Relaxed point defects in Ba2CaLiI4Bi (Cmc21)

Each is one defect in a periodic cell, named by the atoms that it adds and removes. Nearby atoms may have rearranged, and its site needn't be the most stable one. Unless it was free, the lattice is the bulk crystal's, which may come from another functional.

One interstitial H atom (Ba12Bi6Ca6HI24Li6, charge +1), loosely relaxed in r2SCAN:
55
Lattice="-7.1495 -10.0432 0 7.1495 -10.0432 0 0 0 14.5906" pbc="T T T"
I -2.291 -4.102 0.414
I 2.288 -4.097 0.408
I -0.002 -14.121 0.638
I -2.444 -10.713 2.149
I 2.444 -10.715 2.141
I -0.004 -0.556 2.278
I -0.003 -7.058 2.543
I -4.712 -7.037 2.528
I 4.709 -7.034 2.525
Ca -2.646 -13.869 2.699
Ca 2.642 -13.869 2.697
Ca 0 -3.801 2.805
Li 0.002 -11.132 3.446
Li -4.787 -11.165 3.646
Li 4.781 -11.165 3.648
Bi 0.001 -13.854 4.485
Bi -2.355 -3.691 4.884
Bi 2.351 -3.69 4.884
Ba -0.006 -17.337 5.193
Ba -2.381 -7.098 5.303
Ba 2.377 -7.093 5.304
I -0.003 -9.789 5.892
I -4.729 -9.701 5.984
I 4.724 -9.701 5.986
H -0.001 -13.479 6.325
Ba -2.412 -12.399 7
Ba 2.412 -12.396 7.006
Ba 0.006 -2.363 7.047
I -2.311 -15.997 7.667
I 2.31 -16 7.668
I 0 -6.008 7.758
I -0.002 -19.471 9.474
I -2.403 -9.404 9.452
I 2.398 -9.406 9.453
I -4.73 -13.071 9.798
I 4.724 -13.072 9.798
I -0.003 -13.033 9.811
Ca -0.003 -16.273 10.065
Ca -2.412 -6.248 10.068
Ca 2.411 -6.247 10.069
Li -4.781 -8.914 10.903
Li -0.003 -8.928 10.864
Li 4.776 -8.915 10.903
Bi -2.373 -16.388 12.13
Bi 2.37 -16.385 12.128
Bi -0.002 -6.365 12.082
Ba 0.009 -2.958 12.456
Ba -2.378 -13.018 12.587
Ba 2.378 -13.014 12.585
I -4.78 -10.443 13.224
I 0.001 -10.449 13.229
I 4.782 -10.445 13.223
Ba -2.383 -7.705 14.24
Ba 2.378 -7.702 14.24
Ba -0.004 -17.723 14.281

One interstitial H atom (Ba12Bi6Ca6HI24Li6, charge -1), relaxed in r2SCAN:
55
Lattice="-7.1495 -10.0432 0 7.1495 -10.0432 0 0 0 14.5906" pbc="T T T"
I 0.002 -14.22 0.509
I 2.369 -4.174 0.507
I -2.384 -4.13 0.47
I -2.385 -10.801 2.062
I 2.357 -10.796 2.06
I 4.758 -7.406 2.109
I 0.021 -0.742 2.067
I -4.779 -7.08 2.505
I 0 -7.084 2.5
Ca 2.378 -13.899 2.814
Ca 0.002 -3.853 2.813
Ca -2.384 -14.346 3.089
Li -4.722 -11.186 3.533
Li -0.044 -11.188 3.529
Li 4.764 -11.189 3.531
H -2.38 -16.016 4.68
Bi -2.385 -3.689 4.837
Bi 0.072 -13.645 4.88
Bi 2.309 -3.601 4.88
Ba -0.183 -17.028 5.225
Ba 2.571 -6.979 5.215
Ba -2.379 -7.09 5.294
I 4.766 -9.699 5.91
I -4.797 -9.64 5.887
I 0.041 -9.639 5.879
Ba -2.383 -12.362 6.976
Ba 2.406 -12.366 7.012
Ba -0.022 -2.327 7.012
I 2.366 -15.996 7.752
I 0.012 -5.953 7.755
I -2.386 -15.943 7.88
I -2.385 -9.388 9.393
I 0 -19.449 9.46
I 2.38 -9.398 9.46
I 4.762 -13.046 9.844
I -4.768 -13.031 9.872
I -0.003 -13.034 9.872
Ca -2.391 -6.216 10.034
Ca -0.003 -16.256 10.074
Ca 2.378 -6.211 10.073
Li -4.751 -8.922 10.849
Li -0.025 -8.92 10.844
Li 4.764 -8.914 10.861
Bi -2.388 -16.429 12.117
Bi 2.404 -16.427 12.1
Bi -0.034 -6.381 12.095
Ba 2.365 -13.057 12.642
Ba 0.009 -3.016 12.636
Ba -2.385 -13.083 12.725
I 4.763 -10.465 13.172
I -4.755 -10.446 13.184
I -0.024 -10.446 13.179
Ba 0.003 -17.805 14.202
Ba 2.36 -7.764 14.195
Ba -2.384 -7.729 14.293

One interstitial H atom (Ba12Bi6Ca6HI24Li6, atomic moments summing to 0.5 μB), relaxed in r2SCAN:
55
Lattice="-7.1495 -10.0432 0 7.1495 -10.0432 0 0 0 14.5906" pbc="T T T"
I -2.327 -4.094 0.424
I 2.324 -4.095 0.423
I 0 -14.143 0.458
I -2.417 -10.704 2.144
I 2.416 -10.705 2.141
I -0.003 -0.574 2.246
I -4.72 -7.051 2.484
I 4.718 -7.053 2.482
I -0.002 -7.045 2.497
Ca -2.516 -13.87 2.726
Ca 2.515 -13.87 2.727
Ca -0.002 -3.805 2.788
Li 0 -11.211 3.481
Li -4.767 -11.181 3.63
Li 4.764 -11.183 3.631
Bi -0.001 -13.859 4.589
Bi -2.371 -3.7 4.839
Bi 2.37 -3.699 4.839
Ba -0.004 -17.274 5.176
Ba -2.378 -7.095 5.264
Ba 2.373 -7.096 5.264
I 0 -9.738 5.854
I -4.744 -9.701 5.965
I 4.735 -9.701 5.964
H 0.005 -13.12 6.608
Ba -2.324 -12.427 7
Ba 2.332 -12.424 7.005
Ba -0.003 -2.387 7.003
I -2.327 -16.034 7.708
I 2.324 -16.03 7.707
I -0.003 -6.016 7.743
I -0.002 -19.493 9.489
I -2.386 -9.425 9.463
I 2.384 -9.427 9.465
I -4.741 -13.066 9.783
I 4.74 -13.065 9.784
I 0.002 -13.055 9.933
Ca -0.002 -16.281 10.071
Ca 2.398 -6.252 10.053
Ca -2.404 -6.25 10.053
Li -4.768 -8.931 10.894
Li -0.002 -8.93 10.878
Li 4.764 -8.932 10.895
Bi -2.391 -16.417 12.112
Bi 2.385 -16.415 12.111
Bi -0.003 -6.362 12.076
Ba -0.001 -2.966 12.493
Ba -2.372 -13.027 12.597
Ba 2.374 -13.026 12.595
I -4.781 -10.43 13.232
I 4.779 -10.432 13.233
I 0.001 -10.401 13.254
Ba -2.371 -7.702 14.242
Ba 2.365 -7.704 14.242
Ba -0.002 -17.735 14.258
